Computed properties of Na2PbSnO4 (P-6m2)

The formula and the starting structure were drawn at random, so another structure may well be more stable.

We optimised the atoms and lattice with plane-wave PBE in GPAW, keeping the symmetry. For comparison we relaxed it with the machine-learned potential SevenNet-l3i5 and revTPSS (VASP).

Computing times, on virtual CPUs of a shared server
Method | k-points | One run
PBE (GPAW) | 11×11×4 | 4.3 min on 2 CPUs
revTPSS (VASP) | 11×11×4 | not given
SevenNet-l3i5 | n/a | under 1 s on 1 CPU
One run is the wall time to compute the 8-atom cell from scratch, at fixed geometry with those k-points, plus any analysis of its bands, orbitals and charges, which differs between methods.

A machine-learned potential finds that this structure, once disturbed, distorts and gains at least 113 meV per atom. The density of states is a broadened average over interpolated bands, and can be 20% or more from the value at the Fermi level itself.

The crystal is hexagonal (P-6m2). Its primitive cell in POSCAR format:
Na2PbSnO4
1.0
4.0213 0 0
-2.0107 3.4826 0
0 0 9.4666
O Na Sn Pb
4 2 1 1
Direct
0.3333 0.6667 0
0 0 0.2072
0.3333 0.6667 0.5
0 0 0.7928
0.3333 0.6667 0.2463
0.3333 0.6667 0.7537
0 0 0
0 0 0.5

At 0 K, SevenNet-l3i5 finds almost no stiffness against one strain.

Method | Formation energy (eV/atom) | Volume per atom (Å³) | Density of states at E_F (states/eV per atom)
PBE | −1.318 | 16.57 | 0.09
SevenNet-l3i5 | −1.334 | 16.40 | n/a
revTPSS | −1.362 | 16.06 | 0.11

It has no band gap in PBE, and the states at the Fermi level are mainly O p.